Relaxed structures from a DFT study of the reaction H2O* → OH* + H* on Si-terminated tetragonal MoSi2(112) precovered with 7.3 O per nm²

They can include metastable forms and reference structures, such as a clean host or a free molecule. Learned potentials proposed many of the starting structures, and made any amorphous part.

A slab (Mo24O9Si60), relaxed in rev-vdW-DF2 with the first 48 atoms held:
93
Lattice="12.8556 0 0 -3.222 9.6417 0 0 0 25" pbc="T T F"
Si 3.178 3.18 6
Si 9.606 3.18 6
Si -0.039 6.394 6
Si 6.389 6.394 6
Si 3.172 9.608 6
Si 9.6 9.608 6
Si 5.609 2.397 6.673
Si 12.036 2.397 6.673
Si 2.392 5.611 6.673
Si 8.82 5.611 6.673
Si -0.825 8.825 6.673
Si 5.603 8.825 6.673
Mo 1.581 1.583 7.321
Mo 8.009 1.583 7.321
Mo 4.793 4.797 7.321
Mo 11.22 4.797 7.321
Mo 1.576 8.011 7.321
Mo 8.004 8.011 7.321
Si 3.982 0.769 7.968
Si 10.41 0.769 7.968
Si 0.765 3.983 7.968
Si 7.193 3.983 7.968
Si 3.977 7.197 7.968
Si 10.404 7.197 7.968
Si 3.196 3.199 8.641
Si 9.624 3.199 8.641
Si -0.02 6.413 8.641
Si 6.407 6.413 8.641
Si 3.191 9.627 8.641
Si 9.619 9.627 8.641
Mo 5.597 2.385 9.289
Mo 12.024 2.385 9.289
Mo 2.38 5.599 9.289
Mo 8.808 5.599 9.289
Mo -0.836 8.813 9.289
Mo 5.591 8.813 9.289
Si 1.57 1.571 9.937
Si 7.997 1.571 9.937
Si 4.781 4.785 9.937
Si 11.209 4.785 9.937
Si 1.564 7.999 9.937
Si 7.992 7.999 9.937
Si 4 0.787 10.609
Si 10.428 0.787 10.609
Si 0.784 4.001 10.609
Si 7.212 4.001 10.609
Si 3.995 7.215 10.609
Si 10.423 7.215 10.609
Mo 6.4 6.377 11.214
Mo 9.611 9.629 11.217
Mo 3.204 3.187 11.281
Mo 9.639 3.189 11.272
Mo -0.036 6.434 11.274
Mo 3.16 9.626 11.26
Si 5.595 2.4 11.838
Si 2.391 5.618 11.947
Si -0.9 8.799 11.944
Si 8.779 5.592 11.963
Si 5.643 8.712 12.023
Si 12.009 2.363 12.084
Si 8.04 1.534 12.509
Si -1.614 4.898 12.499
Si 8.072 8.06 12.485
Si 1.596 1.647 12.573
Si 1.607 8.018 12.554
Si 4.948 4.912 12.742
Mo 3.972 7.213 13.087
Mo 10.384 0.731 13.157
Mo 3.984 0.781 13.221
Mo 7.287 3.862 13.201
Mo 0.778 4.052 13.169
Mo 10.354 7.214 13.222
Si 3.387 3.106 13.77
Si 3.128 9.473 13.873
Si 9.459 2.913 14.075
Si 5.835 2.229 14.289
Si 0.321 6.161 14.305
Si -0.842 8.969 14.448
Si 5.406 9.183 14.65
Si 12.212 0.425 14.723
Si -0.754 3.021 14.748
Si 7.949 5.661 14.7
O 2.603 4.175 14.806
O -0.846 7.271 14.796
O -2.506 9.097 14.817
O 9.33 6.466 14.868
Si 2.984 5.878 14.98
O 10.591 3.612 15.142
Si 5.252 6.92 15.262
O 1.486 6.424 15.464
O 6.777 6.389 15.615
O -0.318 1.718 15.724
O 4.119 6.098 16.204
